Relaxed crystal structures

Lu2Fe24C (P4/mmm), relaxed in r2SCAN:
{"group": "P4/mmm", "cell": {"a": 8.437, "c": 4.794}, "sites": [["Lu", "1a", 0, 0, 0], ["Lu", "1d", 0.5, 0.5, 0.5], ["Fe", "8r", 0.2517, 0.2517, 0.251], ["Fe", "4l", 0.3597, 0, 0], ["Fe", "4o", 0.1423, 0.5, 0.5], ["Fe", "4n", 0.2821, 0.5, 0], ["Fe", "4m", 0.2247, 0, 0.5], ["C", "1b", 0, 0, 0.5]]}
